Relaxed structures: As4Te3

Biaxial strain was applied to As4Te3 in the (0001) plane. Positive strain is tensile. The atoms and the rest of the lattice relaxed, so that the only stress is the imposed one.

As4Te3 (R-3m), -1.6% biaxial strain in the (0001) plane, relaxed in r2SCAN (VASP):
{"group": "R-3m", "cell": {"a": 3.931, "c": 41.881}, "sites": [["As", "6c", 0, 0, 0.1518], ["As", "6c", 0, 0, 0.2878], ["Te", "3a", 0, 0, 0], ["Te", "6c", 0, 0, 0.4178]]}

As4Te3 (R-3m), -1.6% biaxial strain in the (0001) plane, relaxed in PBEsol (VASP) (doubtful: it relaxed to a cell whose proportions differ from the given one's by over 8%):
{"group": "R-3m", "cell": {"a": 3.928, "c": 38.573}, "sites": [["As", "6c", 0, 0, 0.1503], ["As", "6c", 0, 0, 0.2846], ["Te", "3a", 0, 0, 0], ["Te", "6c", 0, 0, 0.4247]]}

As4Te3 (R-3m), -0.8% biaxial strain in the (0001) plane, relaxed in r2SCAN (VASP):
{"group": "R-3m", "cell": {"a": 3.963, "c": 41.079}, "sites": [["As", "6c", 0, 0, 0.1516], ["As", "6c", 0, 0, 0.2872], ["Te", "3a", 0, 0, 0], ["Te", "6c", 0, 0, 0.4189]]}

As4Te3 (R-3m), -0.8% biaxial strain in the (0001) plane, relaxed in PBEsol (VASP):
{"group": "R-3m", "cell": {"a": 3.96, "c": 38.197}, "sites": [["As", "6c", 0, 0, 0.1503], ["As", "6c", 0, 0, 0.2845], ["Te", "3a", 0, 0, 0], ["Te", "6c", 0, 0, 0.4249]]}

As4Te3 (R-3m), +0.8% biaxial strain in the (0001) plane, relaxed in r2SCAN (VASP):
{"group": "R-3m", "cell": {"a": 4.027, "c": 39.77}, "sites": [["As", "6c", 0, 0, 0.1514], ["As", "6c", 0, 0, 0.2862], ["Te", "3a", 0, 0, 0], ["Te", "6c", 0, 0, 0.4207]]}

As4Te3 (R-3m), +0.8% biaxial strain in the (0001) plane, relaxed in PBEsol (VASP):
{"group": "R-3m", "cell": {"a": 4.024, "c": 37.553}, "sites": [["As", "6c", 0, 0, 0.1504], ["As", "6c", 0, 0, 0.2842], ["Te", "3a", 0, 0, 0], ["Te", "6c", 0, 0, 0.4252]]}

As4Te3 (R-3m), +1.6% biaxial strain in the (0001) plane, relaxed in r2SCAN (VASP):
{"group": "R-3m", "cell": {"a": 4.059, "c": 39.238}, "sites": [["As", "6c", 0, 0, 0.1513], ["As", "6c", 0, 0, 0.2858], ["Te", "3a", 0, 0, 0], ["Te", "6c", 0, 0, 0.4213]]}

As4Te3 (R-3m), +1.6% biaxial strain in the (0001) plane, relaxed in PBEsol (VASP):
{"group": "R-3m", "cell": {"a": 4.056, "c": 37.243}, "sites": [["As", "6c", 0, 0, 0.1504], ["As", "6c", 0, 0, 0.2842], ["Te", "3a", 0, 0, 0], ["Te", "6c", 0, 0, 0.4253]]}

As4Te3 (R-3m), +1.6% biaxial strain in the (0001) plane, other dimensions held, relaxed in r2SCAN (VASP):
{"group": "R-3m", "cell": {"a": 4.059, "c": 40.376}, "sites": [["As", "6c", 0, 0, 0.1517], ["As", "6c", 0, 0, 0.2869], ["Te", "3a", 0, 0, 0], ["Te", "6c", 0, 0, 0.4192]]}

As4Te3 (R-3m), +1.6% biaxial strain in the (0001) plane, other dimensions held, relaxed in PBEsol (VASP):
{"group": "R-3m", "cell": {"a": 4.056, "c": 37.868}, "sites": [["As", "6c", 0, 0, 0.1506], ["As", "6c", 0, 0, 0.2845], ["Te", "3a", 0, 0, 0], ["Te", "6c", 0, 0, 0.4244]]}
